Relaxed structures from a DFT study of Ta(NtBu)(NEt2)3 adsorbed on fluorinated α-Al2O3(0001), with 15.3 bridging F per nm²

They can include metastable forms and reference structures, such as a clean host or a free molecule. Learned potentials proposed many of the starting structures, and made any amorphous part.

The free adsorbate (C16H39N4Ta), relaxed in r2SCAN+rVV10:
60
C16H39N4Ta
Ta -0.093 -0.111 -0.1
C 2.143 3.161 0.398
C 1.017 2.58 1.263
C 1.548 2.305 2.675
C -0.137 3.587 1.337
N 0.564 1.351 0.68
H 2.984 2.466 0.359
H 2.498 4.11 0.805
H 1.786 3.328 -0.62
H 1.919 3.223 3.138
H 2.363 1.58 2.636
H 0.755 1.897 3.304
H -0.933 3.207 1.98
H -0.551 3.76 0.342
H 0.206 4.542 1.745
C 3.14 -0.602 -2.823
C 2.742 -0.504 -1.354
N 1.393 -0.984 -1.083
C 1.143 -2.38 -1.428
C 2.031 -3.377 -0.694
H 2.409 -0.092 -3.454
H 3.216 -1.637 -3.16
H 4.114 -0.134 -2.978
H 2.778 0.537 -1.035
H 3.477 -1.046 -0.742
H 1.231 -2.53 -2.513
H 0.092 -2.607 -1.192
H 3.077 -3.271 -0.987
H 1.727 -4.401 -0.922
H 1.96 -3.224 0.385
C -1.317 -3.732 1.295
C -1.791 -2.299 1.07
N -0.787 -1.279 1.367
C -0.542 -1.083 2.794
C -1.581 -0.195 3.469
H -2.11 -4.44 1.045
H -1.036 -3.905 2.334
H -0.448 -3.956 0.673
H -2.699 -2.12 1.666
H -2.103 -2.183 0.025
H -0.504 -2.055 3.303
H 0.445 -0.633 2.914
H -2.591 -0.593 3.352
H -1.379 -0.105 4.539
H -1.559 0.804 3.029
C -3.073 1.411 0.191
C -2.594 1.319 -1.247
N -1.563 0.301 -1.414
C -1.472 -0.192 -2.785
C -0.941 0.836 -3.779
H -3.831 2.189 0.299
H -2.244 1.659 0.857
H -3.497 0.46 0.519
H -2.241 2.307 -1.577
H -3.445 1.063 -1.896
H -0.821 -1.07 -2.806
H -2.467 -0.534 -3.109
H -0.861 0.404 -4.779
H -1.597 1.706 -3.842
H 0.049 1.179 -3.469

A slab (Al42C16F42H39N4O42Ta), relaxed in r2SCAN+rVV10 with the first 28 atoms held:
186
Lattice="12.5758 0 0 -6.2879 10.891 0 0 0 30" pbc="T T F"
F 10.91 0.639 5
F 1.387 1.123 5.001
F 3.873 1.349 5.001
F 6.419 2.195 5.001
F 9.472 2.679 5
F -0.618 2.905 5
F 1.928 3.751 5
F 4.981 4.235 5
F 7.466 4.461 5
F -2.563 5.307 5
F 0.489 5.791 5
F 2.975 6.017 5
F 5.521 6.863 5
F -4.002 7.347 5
F -1.516 7.573 5
F 1.03 8.419 5.001
F 4.082 8.903 5
F 6.568 9.129 5
F -3.462 9.975 5
F -0.409 10.459 5
F 2.077 10.684 5
Al 5.391 1.038 5.824
Al 0.899 2.593 5.824
Al 8.984 4.149 5.824
Al 4.492 5.705 5.824
Al 0.001 7.261 5.824
Al -4.49 8.817 5.824
Al 3.594 10.373 5.824
Al 2.696 0.519 6.153
Al 10.78 2.075 6.152
Al 6.289 3.631 6.153
Al 1.797 5.186 6.152
Al -2.694 6.742 6.152
Al 5.39 8.298 6.152
Al 0.899 9.854 6.153
O 4.28 0.077 7.066
O 6.778 0.557 7.066
O 9.605 0.924 7.066
O -0.211 1.632 7.066
O 2.286 2.112 7.067
O 5.114 2.48 7.066
O 7.873 3.188 7.066
O 10.371 3.668 7.065
O 0.622 4.035 7.066
O 3.382 4.743 7.066
O 5.88 5.224 7.066
O 8.706 5.592 7.066
O -1.11 6.3 7.065
O 1.389 6.779 7.066
O 4.215 7.147 7.066
O 6.975 7.856 7.066
O -3.103 8.335 7.066
O -0.276 8.703 7.066
O 2.484 9.411 7.066
O 4.982 9.891 7.066
O -4.768 10.259 7.066
Al 0.001 0 7.881
Al 8.086 1.556 7.881
Al 3.594 3.112 7.881
Al -0.898 4.668 7.88
Al 7.187 6.224 7.882
Al 2.696 7.779 7.882
Al -1.796 9.336 7.88
Al 5.39 1.037 8.426
Al 0.899 2.593 8.425
Al 8.983 4.15 8.425
Al 4.493 5.705 8.426
Al 0.001 7.261 8.426
Al -4.491 8.816 8.426
Al 3.593 10.372 8.426
O 8.361 0.113 9.24
O 11.189 0.482 9.242
O 1.112 0.962 9.245
O 3.869 1.669 9.242
O 6.696 2.039 9.243
O 9.195 2.518 9.24
O -0.621 3.224 9.241
O 2.205 3.594 9.243
O 4.705 4.073 9.243
O 7.463 4.78 9.244
O -2.286 5.151 9.241
O 0.214 5.628 9.241
O 2.973 6.335 9.241
O 5.8 6.705 9.243
O 8.299 7.184 9.244
O -1.52 7.891 9.242
O 1.308 8.262 9.241
O 3.808 8.741 9.242
O 6.566 9.448 9.243
O -3.185 9.817 9.241
O -0.684 10.296 9.241
Al 2.694 0.519 10.162
Al 10.779 2.076 10.156
Al 6.289 3.631 10.164
Al 1.797 5.186 10.162
Al -2.694 6.742 10.165
Al 5.391 8.297 10.163
Al 0.901 9.854 10.165
Al 0 0.001 10.478
Al 8.083 1.554 10.476
Al 3.593 3.112 10.477
Al -0.897 4.67 10.475
Al 7.187 6.223 10.479
Al 2.696 7.779 10.477
Al -1.796 9.334 10.474
F 7.057 0.4 11.31
F 9.602 1.24 11.301
F -0.488 1.47 11.314
F 2.567 1.956 11.315
F 5.108 2.796 11.31
F 7.601 3.024 11.313
F -1.931 3.515 11.302
F 0.615 4.352 11.312
F 3.107 4.579 11.314
F 6.159 5.067 11.314
F 8.702 5.91 11.313
F -1.384 6.136 11.311
F 1.66 6.622 11.3
F 4.213 7.462 11.307
F 6.702 7.692 11.313
F -2.824 8.182 11.313
F -0.281 9.021 11.305
F 2.212 9.247 11.311
F 5.262 9.735 11.313
F -4.774 10.579 11.315
F -2.284 10.803 11.304
H 5.279 0.943 13.293
H 0.224 7.622 13.278
H 10.575 0.303 13.357
H 2.8 7.563 13.495
H 9.045 2.623 13.601
H 10.807 2.531 13.698
H -0.61 10.191 13.757
H -3.045 10.528 13.874
H 5.04 3.035 14.015
C 5.299 0.248 14.142
H 6.794 3.207 14.115
H 0.073 6.074 14.127
H 2.605 5.954 14.218
H 3.99 9.684 14.197
C 9.902 2.758 14.264
C 0.149 7.157 14.261
H 6.388 10.217 14.27
C 4.291 10.721 14.347
C 2.651 7.026 14.431
H 9.949 3.809 14.558
C 3.876 0.055 14.661
C 5.876 3.158 14.705
H -0.765 7.514 14.742
C 5.704 10.771 14.918
H -0.206 0.902 14.996
H 3.421 0.996 14.977
N 6.249 0.71 15.149
H 3.516 7.219 15.071
C 1.37 7.519 15.115
N 9.571 0.447 15.201
H 5.742 4.113 15.217
N 1.447 8.944 15.256
C 9.779 1.865 15.49
H -2.424 10.26 15.51
C 5.938 2.018 15.718
H 5.736 10.32 15.913
Ta 1.556 10.62 15.857
H 10.665 1.996 16.129
H 8.933 2.215 16.102
H 4.987 1.978 16.272
H 1.237 5.769 16.408
H 6.696 2.25 16.477
C 1.249 6.859 16.495
H 0.328 7.176 16.988
H 2.092 7.152 17.124
H -0.693 9.327 17.162
H 4.019 9.325 17.922
N 1.603 10.674 17.873
H -1.146 10.862 17.912
H 9.688 0.847 17.979
C -0.729 9.873 18.11
C 9.127 0.121 18.574
C 0.652 9.979 18.732
H -1.406 9.336 18.776
C 3.743 9.815 18.86
H 1.008 8.968 18.982
H 4.657 10.131 19.366
H 8.874 0.625 19.52
H 3.248 9.078 19.494
H 0.576 10.524 19.685

A slab (Al42C16F42H39N4O42Ta), relaxed in r2SCAN+rVV10 with the first 28 atoms held:
186
Lattice="12.5758 0 0 -6.2879 10.891 0 0 0 30" pbc="T T F"
F 10.91 0.639 5
F 1.387 1.123 5.001
F 3.873 1.349 5.001
F 6.419 2.195 5.001
F 9.472 2.679 5
F -0.618 2.905 5
F 1.928 3.751 5
F 4.981 4.235 5
F 7.466 4.461 5
F -2.563 5.307 5
F 0.489 5.791 5
F 2.975 6.017 5
F 5.521 6.863 5
F -4.002 7.347 5
F -1.516 7.573 5
F 1.03 8.419 5.001
F 4.082 8.903 5
F 6.568 9.129 5
F -3.462 9.975 5
F -0.409 10.459 5
F 2.077 10.684 5
Al 5.391 1.038 5.824
Al 0.899 2.593 5.824
Al 8.984 4.149 5.824
Al 4.492 5.705 5.824
Al 0.001 7.261 5.824
Al -4.49 8.817 5.824
Al 3.594 10.373 5.824
Al 2.696 0.519 6.153
Al 10.78 2.075 6.152
Al 6.289 3.631 6.153
Al 1.797 5.186 6.152
Al -2.694 6.742 6.152
Al 5.39 8.298 6.152
Al 0.899 9.854 6.153
O 4.28 0.076 7.066
O 6.779 0.557 7.066
O 9.605 0.924 7.066
O -0.212 1.632 7.066
O 2.286 2.112 7.066
O 5.114 2.48 7.066
O 7.873 3.188 7.066
O 10.371 3.668 7.066
O 0.621 4.035 7.065
O 3.382 4.744 7.065
O 5.88 5.224 7.066
O 8.706 5.592 7.066
O -1.11 6.3 7.066
O 1.389 6.78 7.065
O 4.216 7.148 7.065
O 6.975 7.856 7.066
O -3.103 8.335 7.065
O -0.276 8.703 7.065
O 2.483 9.412 7.066
O 4.982 9.892 7.066
O -4.768 10.259 7.066
Al 0 0.001 7.881
Al 8.085 1.556 7.882
Al 3.594 3.112 7.88
Al -0.898 4.668 7.882
Al 7.187 6.224 7.881
Al 2.696 7.779 7.88
Al -1.795 9.335 7.88
Al 5.391 1.037 8.425
Al 0.898 2.594 8.426
Al 8.983 4.149 8.426
Al 4.492 5.705 8.426
Al 0.001 7.261 8.426
Al -4.491 8.817 8.425
Al 3.593 10.373 8.426
O 8.362 0.113 9.244
O 11.188 0.482 9.243
O 1.112 0.96 9.241
O 3.871 1.67 9.239
O 6.697 2.038 9.243
O 9.196 2.517 9.243
O -0.622 3.224 9.242
O 2.206 3.595 9.239
O 4.706 4.073 9.242
O 7.464 4.78 9.243
O -2.287 5.15 9.241
O 0.214 5.628 9.24
O 2.972 6.336 9.24
O 5.8 6.707 9.241
O 8.299 7.185 9.243
O -1.52 7.893 9.24
O 1.307 8.263 9.241
O 3.808 8.742 9.241
O 6.566 9.448 9.244
O -3.184 9.817 9.24
O -0.683 10.296 9.241
Al 2.697 0.519 10.156
Al 10.779 2.075 10.163
Al 6.289 3.63 10.163
Al 1.797 5.185 10.164
Al -2.694 6.743 10.162
Al 5.391 8.299 10.162
Al 0.899 9.854 10.165
Al 0.001 0 10.477
Al 8.085 1.557 10.479
Al 3.593 3.114 10.476
Al -0.898 4.668 10.478
Al 7.188 6.224 10.476
Al 2.695 7.78 10.474
Al -1.794 9.334 10.475
F 7.056 0.401 11.313
F 9.599 1.243 11.313
F -0.488 1.468 11.311
F 2.56 1.957 11.3
F 5.106 2.798 11.313
F 7.597 3.025 11.314
F -1.93 3.513 11.309
F 0.616 4.353 11.311
F 3.107 4.58 11.309
F 6.157 5.07 11.309
F 8.702 5.912 11.313
F -1.381 6.144 11.3
F 1.667 6.624 11.304
F 4.211 7.467 11.304
F 6.699 7.69 11.315
F -2.825 8.183 11.312
F -0.281 9.023 11.311
F 2.21 9.247 11.313
F 5.262 9.736 11.315
F -4.771 10.579 11.313
F -2.278 10.807 11.301
H 4.503 5.778 13.273
H 0.267 6.921 13.275
H 1.193 1.628 13.35
H -1.123 4.764 13.519
H 3.961 1.687 13.577
H 2.956 0.24 13.683
H 2.91 6.321 13.765
H 4.504 8.192 13.872
H 6.41 4.843 13.966
H 5.62 3.27 14.087
C 3.919 6.128 14.134
H -0.959 7.872 14.132
C 3.631 0.888 14.243
H 0.056 2.642 14.218
H -2.385 5.778 14.245
H 11.863 0.306 14.259
C 0.794 1.849 14.348
C -0.076 7.237 14.26
H 4.503 0.295 14.527
C -1.496 5.177 14.456
C 6.078 4.075 14.666
C 4.528 7.429 14.653
H 0.715 7.831 14.726
C 0.118 0.601 14.905
H 5.571 7.304 14.952
H -5.485 10.643 14.962
H -1.781 4.343 15.102
N 3.815 5.071 15.135
C -0.4 6.015 15.127
N 1.85 2.383 15.201
H 6.964 3.681 15.167
N 0.775 5.204 15.269
C 2.952 1.463 15.477
H 3.97 7.801 15.514
C 5.095 4.635 15.69
H -0.277 0.787 15.906
Ta 2.149 4.23 15.856
H 2.607 0.641 16.121
H 3.702 1.999 16.078
H 5.576 5.461 16.236
H -1.82 7.047 16.419
H 4.894 3.872 16.453
C -0.892 6.475 16.506
H -0.14 7.105 16.987
H -1.073 5.609 17.145
H 2.241 6.835 17.151
N 2.205 4.177 17.872
H 3.789 6.427 17.899
H 2.226 2.089 17.976
H -0.171 2.771 18.069
C 2.727 6.586 18.099
C 1.918 2.939 18.591
C 2.102 5.353 18.727
H 2.622 7.447 18.762
C 0.45 2.759 18.969
H 1.054 5.573 18.979
H 0.296 1.807 19.481
H 2.537 2.904 19.5
H 0.104 3.554 19.631
H 2.61 5.138 19.68

A slab (Al42C16F42H39N4O42Ta), relaxed in r2SCAN+rVV10 with the first 28 atoms held:
186
Lattice="12.5758 0 0 -6.2879 10.891 0 0 0 30" pbc="T T F"
F 10.91 0.639 5
F 1.387 1.123 5.001
F 3.873 1.349 5.001
F 6.419 2.195 5.001
F 9.472 2.679 5
F -0.618 2.905 5
F 1.928 3.751 5
F 4.981 4.235 5
F 7.466 4.461 5
F -2.563 5.307 5
F 0.489 5.791 5
F 2.975 6.017 5
F 5.521 6.863 5
F -4.002 7.347 5
F -1.516 7.573 5
F 1.03 8.419 5.001
F 4.082 8.903 5
F 6.568 9.129 5
F -3.462 9.975 5
F -0.409 10.459 5
F 2.077 10.684 5
Al 5.391 1.038 5.824
Al 0.899 2.593 5.824
Al 8.984 4.149 5.824
Al 4.492 5.705 5.824
Al 0.001 7.261 5.824
Al -4.49 8.817 5.824
Al 3.594 10.373 5.824
Al 2.696 0.519 6.153
Al 10.78 2.075 6.152
Al 6.289 3.631 6.153
Al 1.797 5.186 6.152
Al -2.694 6.742 6.152
Al 5.391 8.298 6.152
Al 0.899 9.854 6.152
O 4.28 0.076 7.066
O 6.779 0.556 7.066
O 9.605 0.924 7.066
O -0.212 1.632 7.066
O 2.287 2.112 7.066
O 5.114 2.48 7.066
O 7.873 3.188 7.066
O 10.371 3.667 7.065
O 0.622 4.035 7.066
O 3.382 4.744 7.066
O 5.88 5.224 7.066
O 8.706 5.592 7.065
O -1.11 6.3 7.065
O 1.389 6.78 7.065
O 4.215 7.148 7.066
O 6.974 7.856 7.065
O -3.103 8.336 7.065
O -0.276 8.704 7.065
O 2.484 9.412 7.066
O 4.982 9.891 7.066
O -4.768 10.259 7.066
Al 0.001 0 7.88
Al 8.085 1.556 7.882
Al 3.594 3.112 7.881
Al -0.898 4.668 7.881
Al 7.187 6.224 7.881
Al 2.696 7.779 7.88
Al -1.795 9.336 7.88
Al 5.391 1.038 8.426
Al 0.899 2.593 8.425
Al 8.983 4.149 8.425
Al 4.493 5.705 8.426
Al 0.001 7.261 8.425
Al -4.491 8.817 8.425
Al 3.594 10.372 8.426
O 8.363 0.112 9.244
O 11.188 0.482 9.242
O 1.113 0.96 9.241
O 3.871 1.669 9.242
O 6.697 2.038 9.243
O 9.197 2.516 9.242
O -0.621 3.225 9.242
O 2.206 3.594 9.241
O 4.705 4.073 9.242
O 7.462 4.78 9.241
O -2.285 5.15 9.238
O 0.214 5.629 9.239
O 2.973 6.336 9.241
O 5.799 6.707 9.242
O 8.298 7.186 9.24
O -1.52 7.894 9.238
O 1.309 8.262 9.241
O 3.808 8.741 9.244
O 6.565 9.448 9.243
O -3.185 9.819 9.242
O -0.684 10.297 9.24
Al 2.696 0.519 10.162
Al 10.78 2.076 10.161
Al 6.289 3.63 10.164
Al 1.796 5.186 10.158
Al -2.693 6.743 10.157
Al 5.391 8.297 10.165
Al 0.899 9.854 10.161
Al 8.086 1.556 10.479
Al 3.594 3.113 10.477
Al -0.901 4.67 10.479
Al 7.186 6.223 10.477
Al 2.697 7.779 10.476
Al -1.798 9.336 10.474
Al -6.286 10.889 10.474
F 7.058 0.399 11.313
F 9.602 1.242 11.313
F -0.48 1.47 11.305
F 2.566 1.956 11.308
F 5.108 2.799 11.313
F 7.599 3.024 11.311
F -1.93 3.513 11.308
F 0.616 4.356 11.306
F 3.104 4.58 11.313
F 6.154 5.069 11.307
F 8.707 5.904 11.297
F -1.383 6.14 11.304
F 1.664 6.623 11.302
F 4.21 7.466 11.314
F 6.702 7.692 11.312
F -2.825 8.18 11.309
F -0.281 9.022 11.302
F 2.207 9.243 11.316
F 5.261 9.737 11.314
F -4.773 10.58 11.313
F -2.281 10.803 11.312
H 0.267 7.458 13.237
H 1.3 3.433 13.432
H 8.221 4.614 13.406
H -1.19 2.215 13.526
H -3.837 7.136 13.524
H 1.006 1.707 13.652
H -1.387 7.318 13.797
H 2.417 7.388 13.862
H -0.702 9.671 13.872
H 2.337 5.629 13.995
C 1.4 2.604 14.133
H 6.645 4.982 14.14
C -0.372 7.549 14.123
H 2.462 2.434 14.325
H 7.196 7.447 14.342
C 7.688 4.73 14.35
H 10.019 2.775 14.47
C 8.244 7.172 14.495
C 11.016 2.34 14.55
C 2.451 6.554 14.566
C -0.32 8.987 14.633
H 10.245 0.33 14.668
H 7.713 3.772 14.874
H 0.697 9.304 14.871
H 3.439 6.557 15.031
N 0 6.546 15.116
H -3.851 7.951 15.091
H 11.902 0.469 15.244
C 10.933 0.973 15.22
C 8.358 5.815 15.202
N -0.731 3.301 15.271
C 0.669 2.913 15.432
N -2.833 5.484 15.376
H -0.93 9.099 15.532
C 1.362 6.676 15.627
H 1.194 3.735 15.941
Ta -1.169 5.129 15.908
H 0.751 2.054 16.114
H 10.573 1.065 16.247
H 1.483 7.631 16.16
H 1.517 5.905 16.392
H 6.597 6.095 16.455
C 7.665 5.889 16.569
H 7.784 4.942 17.099
H 8.107 6.68 17.178
H -2.21 7.536 17.198
N -1.016 5.17 17.917
H -0.647 7.89 17.942
H 0.068 3.385 17.997
C -1.663 7.545 18.145
H 10.251 2.785 18.395
C -0.556 3.998 18.653
C -1.646 6.164 18.777
H -2.152 8.264 18.806
H -2.675 5.873 19.037
C -1.68 3.128 19.208
H 0.094 4.326 19.479
H -1.273 2.253 19.721
H -1.089 6.21 19.724
H 10.28 3.677 19.922

A slab (Al42C16F42H39N4O42Ta), relaxed in r2SCAN+rVV10 with the first 28 atoms held:
186
Lattice="12.5758 0 0 -6.2879 10.891 0 0 0 30" pbc="T T F"
F 10.91 0.639 5
F 1.387 1.123 5.001
F 3.873 1.349 5.001
F 6.419 2.195 5.001
F 9.472 2.679 5
F -0.618 2.905 5
F 1.928 3.751 5
F 4.981 4.235 5
F 7.466 4.461 5
F -2.563 5.307 5
F 0.489 5.791 5
F 2.975 6.017 5
F 5.521 6.863 5
F -4.002 7.347 5
F -1.516 7.573 5
F 1.03 8.419 5.001
F 4.082 8.903 5
F 6.568 9.129 5
F -3.462 9.975 5
F -0.409 10.459 5
F 2.077 10.684 5
Al 5.391 1.038 5.824
Al 0.899 2.593 5.824
Al 8.984 4.149 5.824
Al 4.492 5.705 5.824
Al 0.001 7.261 5.824
Al -4.49 8.817 5.824
Al 3.594 10.373 5.824
Al 2.696 0.519 6.153
Al 10.78 2.075 6.152
Al 6.289 3.631 6.153
Al 1.797 5.186 6.153
Al -2.694 6.742 6.152
Al 5.391 8.298 6.152
Al 0.899 9.854 6.153
O 4.281 0.077 7.066
O 6.779 0.556 7.066
O 9.605 0.924 7.066
O -0.212 1.632 7.066
O 2.287 2.112 7.066
O 5.114 2.48 7.067
O 7.873 3.188 7.066
O 10.371 3.668 7.066
O 0.622 4.036 7.067
O 3.381 4.744 7.066
O 5.88 5.223 7.066
O 8.707 5.591 7.066
O -1.109 6.299 7.066
O 1.389 6.779 7.066
O 4.215 7.147 7.066
O 6.975 7.856 7.065
O -3.102 8.335 7.065
O -0.276 8.703 7.066
O 2.483 9.412 7.066
O 4.982 9.892 7.065
O -4.767 10.259 7.066
Al 0.001 0 7.881
Al 8.086 1.556 7.882
Al 3.594 3.112 7.882
Al -0.897 4.668 7.882
Al 7.187 6.223 7.88
Al 2.696 7.78 7.881
Al -1.795 9.335 7.88
Al 5.391 1.038 8.426
Al 0.899 2.594 8.426
Al 8.983 4.149 8.426
Al 4.492 5.704 8.426
Al 0.002 7.26 8.426
Al -4.49 8.817 8.424
Al 3.595 10.373 8.425
O 8.363 0.114 9.243
O 11.189 0.482 9.241
O 1.113 0.961 9.241
O 3.871 1.669 9.242
O 6.698 2.038 9.244
O 9.197 2.518 9.243
O -0.621 3.226 9.242
O 2.205 3.594 9.244
O 4.705 4.073 9.244
O 7.463 4.779 9.241
O -2.284 5.15 9.242
O 0.215 5.629 9.245
O 2.971 6.335 9.243
O 5.8 6.705 9.239
O 8.299 7.184 9.239
O -1.518 7.891 9.24
O 1.309 8.261 9.242
O 3.808 8.74 9.239
O 6.566 9.448 9.239
O -3.181 9.818 9.238
O -0.682 10.296 9.241
Al 2.697 0.517 10.158
Al 10.78 2.075 10.16
Al 6.289 3.63 10.165
Al 1.798 5.186 10.166
Al -2.695 6.742 10.156
Al 5.393 8.298 10.158
Al 0.902 9.854 10.161
Al 0.004 -0.001 10.478
Al 8.086 1.555 10.478
Al 3.594 3.111 10.479
Al -0.898 4.669 10.478
Al 7.187 6.224 10.476
Al 2.697 7.78 10.477
Al -1.794 9.335 10.474
F 7.057 0.4 11.312
F 9.602 1.243 11.313
F -0.484 1.473 11.302
F 2.562 1.954 11.31
F 5.108 2.797 11.313
F 7.6 3.024 11.313
F -1.926 3.513 11.313
F 0.616 4.355 11.316
F 3.106 4.578 11.316
F 6.159 5.068 11.31
F 8.704 5.903 11.303
F -1.386 6.138 11.314
F 1.669 6.625 11.315
F 4.215 7.46 11.299
F 6.705 7.695 11.306
F -2.831 8.181 11.299
F -0.277 9.018 11.304
F 2.212 9.249 11.31
F 5.258 9.736 11.305
F -4.765 10.567 11.3
F -2.277 10.807 11.306
H 0.921 1.086 13.398
H 5.47 6.667 13.4
H -3.155 7.03 13.498
H 4.248 8.937 13.492
H -2.128 9.611 13.576
H -1.192 8.11 13.667
H 6.071 10.692 13.785
H 11.254 1.994 13.929
H 2.555 2.365 14.086
H 4.031 5.925 14.12
C 0.336 0.641 14.212
H 3.633 0.971 14.203
C -1.482 9.007 14.216
C 4.984 6.414 14.341
H 2.854 8.163 14.272
H 8.031 6.482 14.42
H -0.573 9.573 14.429
H -2.762 4.789 14.496
C -3.509 6.812 14.512
C 3.824 8.638 14.451
C -0.652 1.68 14.733
C 3.099 1.726 14.785
H 5.621 5.708 14.88
H 3.663 9.539 15.048
H -0.148 2.575 15.107
C -2.66 5.691 15.103
H -1.599 5.95 15.127
N 1.234 0.095 15.224
C 4.777 7.682 15.18
H 3.831 2.352 15.299
N -3.52 8.032 15.311
N 6.044 8.329 15.367
H 11.319 1.267 15.543
C -2.214 8.658 15.505
C 2.159 1.071 15.795
Ta -5.046 9.121 15.955
H -2.977 5.458 16.122
H -1.575 8.022 16.134
H -2.361 9.581 16.088
H 1.606 1.857 16.332
H 3.234 6.763 16.416
C 4.18 7.298 16.541
H 2.755 0.568 16.566
H 4.876 6.656 17.085
H 3.997 8.191 17.141
H 5.192 10.266 17.253
H -0.095 0.625 18
N -4.97 9.16 17.969
H -3.039 8.365 18.064
H 7.965 6.432 18.215
C 5.616 10.611 18.2
C -3.933 8.426 18.69
C 6.49 9.539 18.827
H 4.787 10.865 18.863
C 8.237 7.013 19.1
H 5.866 8.668 19.078
H -3.515 6.505 19.607
H -3.647 9 19.585
H 7.382 7.021 19.777
H -5.683 9.914 19.78

The free adsorbate (C16H39N4Ta), relaxed in r2SCAN+rVV10:
60
C16H39N4Ta
Ta 0.092 -0.059 0.106
C -2.883 1.277 -2.195
C -2.264 1.866 -0.921
C -1.707 3.262 -1.228
C -3.334 1.965 0.173
N -1.204 1.011 -0.47
H -2.121 1.175 -2.97
H -3.683 1.918 -2.572
H -3.297 0.288 -1.993
H -2.498 3.924 -1.587
H -0.931 3.2 -1.993
H -1.267 3.704 -0.332
H -2.905 2.385 1.085
H -3.725 0.973 0.406
H -4.162 2.602 -0.147
C -2.067 -3.714 -0.345
C -1.585 -2.431 -1.013
N -0.329 -1.92 -0.478
C 0.801 -2.839 -0.561
C 1.161 -3.264 -1.98
H -2.141 -3.582 0.737
H -1.4 -4.555 -0.538
H -3.053 -3.985 -0.726
H -2.332 -1.649 -0.878
H -1.504 -2.598 -2.097
H 0.624 -3.728 0.061
H 1.677 -2.346 -0.118
H 0.365 -3.855 -2.435
H 2.067 -3.873 -1.979
H 1.332 -2.384 -2.605
C 4.003 -0.594 -0.963
C 3.044 0.179 -0.063
N 1.799 0.58 -0.713
C 1.945 1.597 -1.747
C 2.234 2.99 -1.199
H 4.874 -0.927 -0.394
H 4.365 0.021 -1.787
H 3.512 -1.47 -1.391
H 3.561 1.053 0.359
H 2.793 -0.445 0.805
H 2.734 1.308 -2.454
H 1.015 1.621 -2.318
H 3.176 3.025 -0.65
H 2.299 3.717 -2.013
H 1.433 3.299 -0.524
C 0.006 2.452 2.527
C -0.28 1.046 3.026
N 0.208 0.024 2.107
C 0.652 -1.192 2.778
C -0.475 -1.98 3.437
H -0.384 3.198 3.223
H -0.462 2.611 1.554
H 1.081 2.606 2.413
H -1.359 0.935 3.208
H 0.213 0.903 3.998
H 1.152 -1.844 2.05
H 1.416 -0.938 3.529
H -0.094 -2.892 3.904
H -0.968 -1.388 4.209
H -1.221 -2.256 2.689
